Relaxed structures: amorphous B0.9Ba0.1O1.45 on GaN

The learned potential PET-MAD made the insulator by melting and quenching. DFT then relaxed each cell, the stacks only partly.

A periodic stack with two interfaces, and hydrogen caps where the channel is cut (B48Ba5Ga120H18N120O86), relaxed in r2SCAN:
397
Lattice="9.5674 5.5237 0 -9.5674 5.5237 0 0 0 49.6147" pbc="T T T"
Ga -3.173 5.531 0.046
Ga -4.765 8.288 0.025
Ga -1.565 2.777 0.073
Ga 9.515 5.523 0.076
Ga 4.806 8.234 0.128
Ga 1.61 8.28 0.058
Ga -6.381 5.529 0.152
N 1.584 4.583 0.547
N -3.163 1.85 0.647
N 3.156 1.845 0.61
N -1.58 4.634 0.646
N 3.202 7.329 0.644
N -3.162 7.358 0.639
N 0.019 7.366 0.596
N 0.008 1.835 0.706
N -7.982 4.61 0.661
N -4.792 4.583 0.699
N 4.781 4.573 0.7
N 7.925 4.607 0.674
Ga 1.592 4.603 2.544
Ga -3.179 1.835 2.609
Ga 0.005 1.842 2.623
Ga 3.182 1.854 2.599
Ga -4.778 4.601 2.641
Ga -1.588 4.613 2.59
Ga 4.785 4.602 2.604
Ga 7.957 4.601 2.598
Ga -3.181 7.369 2.587
Ga -0.004 7.36 2.57
Ga 3.189 7.352 2.605
Ga 1.587 10.128 2.619
N 0 0 3.237
N -4.784 2.762 3.237
N -1.595 2.762 3.237
N 1.595 2.762 3.237
N 4.784 2.762 3.237
N -6.378 5.524 3.237
N -3.189 5.524 3.237
N 0 5.524 3.237
N 3.189 5.524 3.237
N 6.378 5.524 3.237
N -1.595 8.286 3.237
N 1.595 8.286 3.237
Ga 0 0 5.194
Ga -4.784 2.762 5.194
Ga -1.595 2.762 5.194
Ga 1.595 2.762 5.194
Ga 4.784 2.762 5.194
Ga -6.378 5.524 5.194
Ga -3.189 5.524 5.194
Ga 0 5.524 5.194
Ga 3.189 5.524 5.194
Ga 6.378 5.524 5.194
Ga -1.595 8.286 5.194
Ga 1.595 8.286 5.194
N -3.189 1.841 5.835
N 0 1.841 5.835
N 3.189 1.841 5.835
N -7.973 4.603 5.835
N -4.784 4.603 5.835
N -1.595 4.603 5.835
N 1.595 4.603 5.835
N 4.784 4.603 5.835
N 7.973 4.603 5.835
N -3.189 7.365 5.835
N 0 7.365 5.835
N 3.189 7.365 5.835
Ga -3.189 1.841 7.792
Ga 0 1.841 7.792
Ga 3.189 1.841 7.792
Ga -7.973 4.603 7.792
Ga -4.784 4.603 7.792
Ga -1.595 4.603 7.792
Ga 1.595 4.603 7.792
Ga 4.784 4.603 7.792
Ga 7.973 4.603 7.792
Ga -3.189 7.365 7.792
Ga 0 7.365 7.792
Ga 3.189 7.365 7.792
N 0 0 8.432
N -4.784 2.762 8.432
N -1.595 2.762 8.432
N 1.595 2.762 8.432
N 4.784 2.762 8.432
N -6.378 5.524 8.432
N -3.189 5.524 8.432
N 0 5.524 8.432
N 3.189 5.524 8.432
N 6.378 5.524 8.432
N -1.595 8.286 8.432
N 1.595 8.286 8.432
Ga 0 0 10.389
Ga -4.784 2.762 10.389
Ga -1.595 2.762 10.389
Ga 1.595 2.762 10.389
Ga 4.784 2.762 10.389
Ga -6.378 5.524 10.389
Ga -3.189 5.524 10.389
Ga 0 5.524 10.389
Ga 3.189 5.524 10.389
Ga 6.378 5.524 10.389
Ga -1.595 8.286 10.389
Ga 1.595 8.286 10.389
N -3.189 1.841 11.029
N 0 1.841 11.029
N 3.189 1.841 11.029
N -7.973 4.603 11.029
N -4.784 4.603 11.029
N -1.595 4.603 11.029
N 1.595 4.603 11.029
N 4.784 4.603 11.029
N 7.973 4.603 11.029
N -3.189 7.365 11.029
N 0 7.365 11.029
N 3.189 7.365 11.029
H -3.189 1.841 12.049
H 0 1.841 12.049
H 3.189 1.841 12.049
H -7.973 4.603 12.049
H -1.595 4.603 12.049
H 4.784 4.603 12.049
H -3.189 7.365 12.049
H 0 7.365 12.049
H 3.189 7.365 12.049
H -3.189 1.841 16.009
H 0 1.841 16.009
H 3.189 1.841 16.009
H -7.973 4.603 16.009
H -1.595 4.603 16.009
H 4.784 4.603 16.009
H -3.189 7.365 16.009
H 0 7.365 16.009
H 3.189 7.365 16.009
N -3.189 1.841 17.029
N 0 1.841 17.029
N 3.189 1.841 17.029
N -7.973 4.603 17.029
N -4.784 4.603 17.029
N -1.595 4.603 17.029
N 1.595 4.603 17.029
N 4.784 4.603 17.029
N 7.973 4.603 17.029
N -3.189 7.365 17.029
N 0 7.365 17.029
N 3.189 7.365 17.029
Ga 0 0 17.669
Ga -4.784 2.762 17.669
Ga -1.595 2.762 17.669
Ga 1.595 2.762 17.669
Ga 4.784 2.762 17.669
Ga -6.378 5.524 17.669
Ga -3.189 5.524 17.669
Ga 0 5.524 17.669
Ga 3.189 5.524 17.669
Ga 6.378 5.524 17.669
Ga -1.595 8.286 17.669
Ga 1.595 8.286 17.669
N 0 0 19.626
N -4.784 2.762 19.626
N -1.595 2.762 19.626
N 1.595 2.762 19.626
N 4.784 2.762 19.626
N -6.378 5.524 19.626
N -3.189 5.524 19.626
N 0 5.524 19.626
N 3.189 5.524 19.626
N 6.378 5.524 19.626
N -1.595 8.286 19.626
N 1.595 8.286 19.626
Ga -3.189 1.841 20.266
Ga 0 1.841 20.266
Ga 3.189 1.841 20.266
Ga -7.973 4.603 20.266
Ga -4.784 4.603 20.266
Ga -1.595 4.603 20.266
Ga 1.595 4.603 20.266
Ga 4.784 4.603 20.266
Ga 7.973 4.603 20.266
Ga -3.189 7.365 20.266
Ga 0 7.365 20.266
Ga 3.189 7.365 20.266
N -3.189 1.841 22.223
N 0 1.841 22.223
N 3.189 1.841 22.223
N -7.973 4.603 22.223
N -4.784 4.603 22.223
N -1.595 4.603 22.223
N 1.595 4.603 22.223
N 4.784 4.603 22.223
N 7.973 4.603 22.223
N -3.189 7.365 22.223
N 0 7.365 22.223
N 3.189 7.365 22.223
Ga 0 0 22.863
Ga -4.784 2.762 22.863
Ga -1.595 2.762 22.863
Ga 1.595 2.762 22.863
Ga 4.784 2.762 22.863
Ga -6.378 5.524 22.863
Ga -3.189 5.524 22.863
Ga 0 5.524 22.863
Ga 3.189 5.524 22.863
Ga 6.378 5.524 22.863
Ga -1.595 8.286 22.863
Ga 1.595 8.286 22.863
N 0 0 24.82
N -4.784 2.762 24.82
N -1.595 2.762 24.82
N 1.595 2.762 24.82
N 4.784 2.762 24.82
N -6.378 5.524 24.82
N -3.189 5.524 24.82
N 0 5.524 24.82
N 3.189 5.524 24.82
N 6.378 5.524 24.82
N -1.595 8.286 24.82
N 1.595 8.286 24.82
Ga 3.182 1.838 25.429
Ga 1.598 4.604 25.444
Ga -3.195 7.367 25.443
Ga -0.003 1.853 25.485
Ga -4.783 4.61 25.514
Ga -1.589 4.607 25.481
Ga 4.78 4.61 25.459
Ga 7.979 4.606 25.466
Ga -0.005 7.358 25.502
Ga 3.193 7.372 25.485
Ga 6.378 7.361 25.454
Ga 1.594 10.125 25.453
N 3.16 1.835 27.338
N -1.585 4.631 27.416
N 1.621 4.607 27.35
N 4.774 4.627 27.401
N 6.378 7.334 27.363
N -3.229 7.407 27.368
N 3.193 7.403 27.444
N -1.57 10.133 27.423
N 1.581 10.12 27.36
N -0.009 1.891 27.456
N -4.775 4.644 27.517
N -0.044 7.349 27.507
Ga 1.622 2.766 28.001
Ga 4.721 2.772 27.965
Ga 6.385 5.522 28.022
Ga 3.195 5.561 28.03
Ga -1.657 8.305 28.014
Ga 0.021 0.03 28.05
Ga -4.742 2.76 28.096
Ga -1.645 2.786 28.07
Ga 0.024 5.472 28.113
Ga -6.436 5.55 28.06
Ga -3.144 5.581 28.075
Ga 1.577 8.312 28.058
O 4.493 2.641 29.772
O -2.033 2.897 29.81
O 0.514 4.971 29.837
O 6.396 5.19 29.843
O -6.951 5.841 29.79
O -2.711 6.026 29.816
O 2.091 3.156 29.93
O 2.905 5.387 29.882
O -9.36 5.563 29.851
O 5.101 8.068 29.877
O 1.516 8.281 29.857
B 1.794 4.593 29.973
O -2.331 8.414 29.955
B -8.113 5.371 30.345
B -3.19 2.643 30.489
B 3.37 2.701 30.523
B 6.614 4.071 30.513
B -2.75 7.129 30.536
B 1.633 8.759 31.098
O 1.569 10.06 31.47
O -3.18 2.434 31.812
O 3.472 2.505 31.84
O 6.219 3.991 31.837
O -3.079 7.155 31.871
Ba 4.4 6.424 32.041
O 1.928 7.834 32.105
B -3.441 8.309 32.504
B 2.704 2.766 33.034
O 2.447 4.249 33.033
B 1.218 7.152 33.009
O 1.442 2.052 33.101
O -0.146 7.258 33.179
O -3.746 8.326 33.832
B 1.025 1.099 33.921
Ba -2.193 3.084 33.897
O 1.938 6.356 33.866
O -0.372 1.029 34.12
B 1.976 4.982 34.051
O 3.465 2.46 34.228
O 5.108 7.429 34.335
B -0.565 6.69 34.363
O -0.544 5.337 34.576
O -7.796 5.699 34.641
B -4.869 8.226 34.616
B 8.669 5.843 35.163
O 1.613 4.517 35.3
O 7.343 6.046 35.378
O -0.87 7.541 35.412
B -8.377 4.886 35.568
B 0.259 4.879 35.734
B 4.954 7.504 35.674
O 4.891 2.918 35.98
O -0.127 10.587 35.961
O 1.814 9.349 36.139
B 6.386 5.508 36.19
O 3.548 7.769 36.171
O -3.71 3.043 36.32
O -0.333 3.682 36.322
B 3.147 9.054 36.256
O 5.254 6.169 36.43
O -5.546 4.552 36.539
B -4.2 4.256 36.628
B -0.309 7.167 36.598
O 0.343 5.986 36.726
B -3.542 8.576 36.703
O 6.647 4.284 36.826
O -3.358 5.293 36.971
Ba 2.889 5.593 37.502
O -3.052 7.581 37.478
B -0.308 3.317 37.609
O -0.356 8.032 37.679
B -3.477 6.317 37.861
O -0.984 2.2 38.041
B 0.631 8.295 38.542
O 0.323 4.111 38.6
O 1.915 7.808 38.714
B -1.737 2.349 39.207
O -3.84 6.097 39.15
Ba 7.567 4.503 39.363
O 0.601 9.334 39.47
B -0.568 4.463 39.599
B 2.028 9.011 39.585
O 7.012 6.979 39.704
O -1.637 3.63 39.838
O -4.162 8.43 39.766
O 4.343 4.939 39.93
B 4.278 3.562 40.08
O -6.548 4.082 40.098
O -0.47 5.662 40.228
B -3.629 7.137 40.161
O -2.135 7.357 40.28
O 3.114 2.967 40.495
Ba -4.262 3.438 40.811
B 3.624 5.746 40.913
B -1.541 6.266 40.852
B 2.236 3.76 41.195
O 4.022 6.923 41.239
O 2.484 5.084 41.401
O -4.163 6.74 41.451
O 1.078 3.224 41.712
O -2.084 5.763 42.013
B -3.288 6.356 42.406
B 0.885 3.397 43.053
O -0.344 3.572 43.594
O -3.537 6.454 43.737
O 1.984 3.418 43.885
O -5.503 7.827 43.885
B 2.91 2.661 44.512
B -4.38 7.262 44.456
B -0.392 3.855 44.95
O -0.529 5.124 45.356
O -4.058 7.453 45.748
O 2.672 2.266 45.817
O -0.265 2.79 45.804
O -0.091 9.539 46.142
O -8.336 5.968 46.155
O -0.295 7.243 46.156
O 4.963 4.173 46.299
B 1.67 1.678 46.486
B -0.304 5.921 46.466
B -4.511 8.384 46.661
B -0.652 8.416 46.741
B 0.25 10.693 46.767
B -0.265 2.745 47.172
B 4.763 5.102 47.321
O 1.087 2.401 47.642
O -5.031 3.175 47.714
B -4.671 4.59 47.7
O -6.055 5.062 47.744
O -0.033 5.389 47.688
B 3.173 9.173 47.68
O 3.49 5.327 47.773
O -1.509 8.452 47.791
O -1.347 2.85 47.902
O -3.529 5.16 47.86
O 9.292 5.58 47.926
O 5.869 5.695 47.864
O -4.826 7.928 47.896
O 2.047 8.567 47.864
Ga -0.007 5.535 49.496
Ga 1.546 2.729 49.582
Ga 3.224 5.478 49.557
Ga 6.349 5.515 49.59
Ga -1.587 8.315 49.574

A periodic stack with two interfaces, and hydrogen caps where the channel is cut (B48Ba5Ga120H18N120O86), relaxed in r2SCAN:
397
Lattice="9.5674 5.5237 0 -9.5674 5.5237 0 0 0 50.5093" pbc="T T T"
Ga -4.765 8.261 0.01
Ga 6.37 5.538 0.273
Ga 0.022 0.025 0.359
N -3.174 1.863 0.619
N 3.178 1.852 0.591
N -4.792 4.62 0.558
N 1.609 4.646 0.575
N 4.775 4.609 0.638
N 7.975 4.606 0.64
N -0.045 7.407 0.564
N 0.031 1.853 0.745
N -1.582 4.534 0.667
N -7.974 4.616 0.734
N -3.195 7.328 0.664
N 3.152 7.397 0.675
Ga -4.782 4.613 2.544
Ga -0.006 7.371 2.542
Ga 3.184 1.838 2.56
Ga -3.185 1.868 2.605
Ga -1.594 4.597 2.585
Ga 1.594 4.615 2.553
Ga 4.763 4.595 2.615
Ga -3.188 7.353 2.585
Ga 3.181 7.369 2.594
Ga 0.004 1.864 2.661
Ga -7.952 4.593 2.651
Ga -1.596 10.107 2.65
N 0 0 3.237
N -4.784 2.762 3.237
N -1.595 2.762 3.237
N 1.595 2.762 3.237
N 4.784 2.762 3.237
N -6.378 5.524 3.237
N -3.189 5.524 3.237
N 0 5.524 3.237
N 3.189 5.524 3.237
N 6.378 5.524 3.237
N -1.595 8.286 3.237
N 1.595 8.286 3.237
Ga 0 0 5.194
Ga -4.784 2.762 5.194
Ga -1.595 2.762 5.194
Ga 1.595 2.762 5.194
Ga 4.784 2.762 5.194
Ga -6.378 5.524 5.194
Ga -3.189 5.524 5.194
Ga 0 5.524 5.194
Ga 3.189 5.524 5.194
Ga 6.378 5.524 5.194
Ga -1.595 8.286 5.194
Ga 1.595 8.286 5.194
N -3.189 1.841 5.835
N 0 1.841 5.835
N 3.189 1.841 5.835
N -7.973 4.603 5.835
N -4.784 4.603 5.835
N -1.595 4.603 5.835
N 1.595 4.603 5.835
N 4.784 4.603 5.835
N 7.973 4.603 5.835
N -3.189 7.365 5.835
N 0 7.365 5.835
N 3.189 7.365 5.835
Ga -3.189 1.841 7.792
Ga 0 1.841 7.792
Ga 3.189 1.841 7.792
Ga -7.973 4.603 7.792
Ga -4.784 4.603 7.792
Ga -1.595 4.603 7.792
Ga 1.595 4.603 7.792
Ga 4.784 4.603 7.792
Ga 7.973 4.603 7.792
Ga -3.189 7.365 7.792
Ga 0 7.365 7.792
Ga 3.189 7.365 7.792
N 0 0 8.432
N -4.784 2.762 8.432
N -1.595 2.762 8.432
N 1.595 2.762 8.432
N 4.784 2.762 8.432
N -6.378 5.524 8.432
N -3.189 5.524 8.432
N 0 5.524 8.432
N 3.189 5.524 8.432
N 6.378 5.524 8.432
N -1.595 8.286 8.432
N 1.595 8.286 8.432
Ga 0 0 10.389
Ga -4.784 2.762 10.389
Ga -1.595 2.762 10.389
Ga 1.595 2.762 10.389
Ga 4.784 2.762 10.389
Ga -6.378 5.524 10.389
Ga -3.189 5.524 10.389
Ga 0 5.524 10.389
Ga 3.189 5.524 10.389
Ga 6.378 5.524 10.389
Ga -1.595 8.286 10.389
Ga 1.595 8.286 10.389
N -3.189 1.841 11.029
N 0 1.841 11.029
N 3.189 1.841 11.029
N -7.973 4.603 11.029
N -4.784 4.603 11.029
N -1.595 4.603 11.029
N 1.595 4.603 11.029
N 4.784 4.603 11.029
N 7.973 4.603 11.029
N -3.189 7.365 11.029
N 0 7.365 11.029
N 3.189 7.365 11.029
H -3.189 1.841 12.049
H 0 1.841 12.049
H 3.189 1.841 12.049
H -7.973 4.603 12.049
H -1.595 4.603 12.049
H 4.784 4.603 12.049
H -3.189 7.365 12.049
H 0 7.365 12.049
H 3.189 7.365 12.049
H -3.189 1.841 16.009
H 0 1.841 16.009
H 3.189 1.841 16.009
H -7.973 4.603 16.009
H -1.595 4.603 16.009
H 4.784 4.603 16.009
H -3.189 7.365 16.009
H 0 7.365 16.009
H 3.189 7.365 16.009
N -3.189 1.841 17.029
N 0 1.841 17.029
N 3.189 1.841 17.029
N -7.973 4.603 17.029
N -4.784 4.603 17.029
N -1.595 4.603 17.029
N 1.595 4.603 17.029
N 4.784 4.603 17.029
N 7.973 4.603 17.029
N -3.189 7.365 17.029
N 0 7.365 17.029
N 3.189 7.365 17.029
Ga 0 0 17.669
Ga -4.784 2.762 17.669
Ga -1.595 2.762 17.669
Ga 1.595 2.762 17.669
Ga 4.784 2.762 17.669
Ga -6.378 5.524 17.669
Ga -3.189 5.524 17.669
Ga 0 5.524 17.669
Ga 3.189 5.524 17.669
Ga 6.378 5.524 17.669
Ga -1.595 8.286 17.669
Ga 1.595 8.286 17.669
N 0 0 19.626
N -4.784 2.762 19.626
N -1.595 2.762 19.626
N 1.595 2.762 19.626
N 4.784 2.762 19.626
N -6.378 5.524 19.626
N -3.189 5.524 19.626
N 0 5.524 19.626
N 3.189 5.524 19.626
N 6.378 5.524 19.626
N -1.595 8.286 19.626
N 1.595 8.286 19.626
Ga -3.189 1.841 20.266
Ga 0 1.841 20.266
Ga 3.189 1.841 20.266
Ga -7.973 4.603 20.266
Ga -4.784 4.603 20.266
Ga -1.595 4.603 20.266
Ga 1.595 4.603 20.266
Ga 4.784 4.603 20.266
Ga 7.973 4.603 20.266
Ga -3.189 7.365 20.266
Ga 0 7.365 20.266
Ga 3.189 7.365 20.266
N -3.189 1.841 22.223
N 0 1.841 22.223
N 3.189 1.841 22.223
N -7.973 4.603 22.223
N -4.784 4.603 22.223
N -1.595 4.603 22.223
N 1.595 4.603 22.223
N 4.784 4.603 22.223
N 7.973 4.603 22.223
N -3.189 7.365 22.223
N 0 7.365 22.223
N 3.189 7.365 22.223
Ga 0 0 22.863
Ga -4.784 2.762 22.863
Ga -1.595 2.762 22.863
Ga 1.595 2.762 22.863
Ga 4.784 2.762 22.863
Ga -6.378 5.524 22.863
Ga -3.189 5.524 22.863
Ga 0 5.524 22.863
Ga 3.189 5.524 22.863
Ga 6.378 5.524 22.863
Ga -1.595 8.286 22.863
Ga 1.595 8.286 22.863
N 0 0 24.82
N -4.784 2.762 24.82
N -1.595 2.762 24.82
N 1.595 2.762 24.82
N 4.784 2.762 24.82
N -6.378 5.524 24.82
N -3.189 5.524 24.82
N 0 5.524 24.82
N 3.189 5.524 24.82
N 6.378 5.524 24.82
N -1.595 8.286 24.82
N 1.595 8.286 24.82
Ga -3.194 7.379 25.429
Ga 3.186 7.359 25.448
Ga 0.002 1.841 25.453
Ga -7.96 4.617 25.524
Ga -4.787 4.593 25.471
Ga -1.588 4.609 25.462
Ga 1.592 4.588 25.455
Ga 4.777 4.607 25.459
Ga 7.981 4.61 25.491
Ga -6.375 7.359 25.525
Ga 0.01 7.367 25.47
Ga 6.366 7.361 25.482
N -3.195 7.413 27.342
N -0.022 1.844 27.362
N 1.572 4.53 27.372
N -4.734 4.558 27.406
N -1.579 4.64 27.428
N 4.754 4.626 27.382
N 3.165 7.333 27.353
N 6.353 7.345 27.439
N 0.034 7.377 27.426
N -7.91 4.65 27.52
N -6.351 7.346 27.525
N -1.56 10.134 27.461
Ga -3.179 5.565 27.94
Ga -1.612 2.764 27.983
Ga 0.046 5.515 28.041
Ga 3.14 5.498 28.006
Ga -1.585 8.278 27.994
Ga 1.643 8.299 28.044
Ga 0.022 0.051 28.123
Ga 1.556 2.712 28.093
Ga 4.806 2.813 28.064
Ga 6.362 5.506 28.066
Ga 4.754 8.24 28.101
Ga -6.238 5.495 28.232
O -1.529 2.686 29.797
O 2.73 5.266 29.802
O -3.269 6.207 29.756
O 4.264 7.791 29.813
O -1.614 7.971 29.845
O 0.014 0.376 29.936
O 1.286 2.445 29.927
O 4.963 3.109 29.902
O 6.214 5.213 29.858
O 0.284 5.556 29.879
O 1.884 8.294 29.902
O -5.565 5.382 29.977
O -3.482 3.974 30.196
B 1.521 5.436 30.414
B -2.387 7.025 30.41
B 3.102 7.917 30.439
B 0.28 1.616 30.453
B 5.628 4.173 30.463
B -4.257 5.189 30.512
B -2.384 3.295 30.658
O -0.007 1.863 31.821
O 1.643 5.645 31.811
O -2.23 6.834 31.782
O 3.039 7.545 31.821
Ba 3.167 2.391 31.928
O 5.688 4.141 31.878
O -4.22 5.539 31.924
Ba 0.167 8.067 31.936
O -2.068 3.196 32.005
B 2.908 6.198 32.081
B -1.001 2.487 32.527
B -3.124 6.052 32.516
B 5.258 5.234 32.595
O 3.896 5.423 32.555
O 6.12 5.985 33.329
O -2.918 5.937 33.847
O -0.884 2.467 33.892
O 0.353 9.782 33.93
O 2.563 3.291 34.137
B -8.407 5.136 34.241
O -7.469 5.993 34.424
B 5.872 6.565 34.55
O 1.641 5.463 34.724
B 1.782 4.03 34.867
B -2.353 6.621 34.872
O -1.016 6.985 34.853
B -1.715 2.637 34.961
O -2.873 1.944 35.138
O 4.683 6.282 35.158
O -5.388 6.566 35.272
B -6.707 6.428 35.562
B 1.858 6.333 35.715
O 6.77 4.187 35.84
B -0.298 7.665 35.822
O 0.965 3.538 35.883
O -3.122 6.957 35.94
B -4.459 7.318 35.937
O -1.403 3.51 35.984
O 1.054 7.438 35.962
B -0.197 3.983 36.411
B 4.207 5.876 36.359
O 4.747 2.935 36.57
O 2.885 6.211 36.633
O -7.316 6.467 36.746
O -0.809 8.531 36.733
B -2.059 9.094 36.823
B 5.704 4.041 36.86
O 4.906 5.154 37.261
O -0.135 4.946 37.42
O -2.883 9.09 37.926
B -6.975 5.895 38.007
O -5.576 5.664 38.21
O -5.472 3.257 38.434
O -7.889 4.782 38.396
B -0.894 5.213 38.536
Ba 1.936 7.75 38.671
B -5.067 4.452 38.77
O -2.086 4.653 38.755
Ba 4.471 2.627 39.263
O -7.477 6.72 39.29
O -0.356 6.214 39.363
B -8.066 5.513 39.558
O -4.16 4.675 39.828
O 2.447 4.214 39.89
B -2.837 4.378 39.895
B 1.277 3.832 40.083
O 0.046 3.561 40.272
B -0.322 6.388 40.735
O 1.017 10.409 40.665
O -2.272 3.865 41.012
O -3.303 7.341 41.101
O 0.249 7.596 41.129
B -0.927 4.033 41.426
O -0.64 5.468 41.648
B -3.879 6.759 42.024
B 0.912 10.455 42.026
B 0.61 7.964 42.42
O -0.563 3.25 42.571
O 0.938 0.617 42.658
O 0.805 9.283 42.725
O -4.657 6.272 42.929
B 0.506 3.455 43.358
O 1.168 4.669 43.426
O 0.818 7.059 43.408
B 0.433 5.785 43.737
B 0.864 1.077 43.941
O 1.006 2.431 44.16
B -4.649 6.704 44.312
O -3.395 7.225 44.626
O -0.563 5.568 44.656
O -8.861 5.746 44.994
O -5.702 6.616 45.058
O 3.489 5.073 45.29
B -1.177 5.979 45.78
B -2.832 7.656 45.791
B 3.712 6.086 45.945
O -1.553 7.291 46.057
B -8.919 5.865 46.35
Ba 2.987 2.796 46.525
O -1.491 5.05 46.724
O 3.98 7.101 46.696
O -3.57 8.403 46.687
O 0.254 1.528 46.926
O 1.003 10.303 47.087
B -1.561 5.352 48.074
B 4.03 6.995 48.118
B -3.447 8.441 48.075
B 0.08 2.125 48.167
B 1.775 10.005 48.184
O 1.215 2.697 48.706
O -6.963 5.463 48.694
O -2.79 5.458 48.677
O -0.352 5.505 48.7
O 3.479 5.866 48.66
O 4.698 7.985 48.721
O -4.673 8.328 48.701
O -2.268 8.669 48.715
O 1.61 8.76 48.731
O -1.149 2.124 48.762
Ga -6.419 5.524 50.434
Ga -1.676 8.275 50.402
Ga -1.532 2.725 50.463
Ga 1.576 2.785 50.498
Ga -3.137 5.492 50.456
Ga -0.043 5.529 50.467
Ga 3.199 5.593 50.46
Ga 1.579 8.329 50.486
Ga 4.747 8.288 50.498
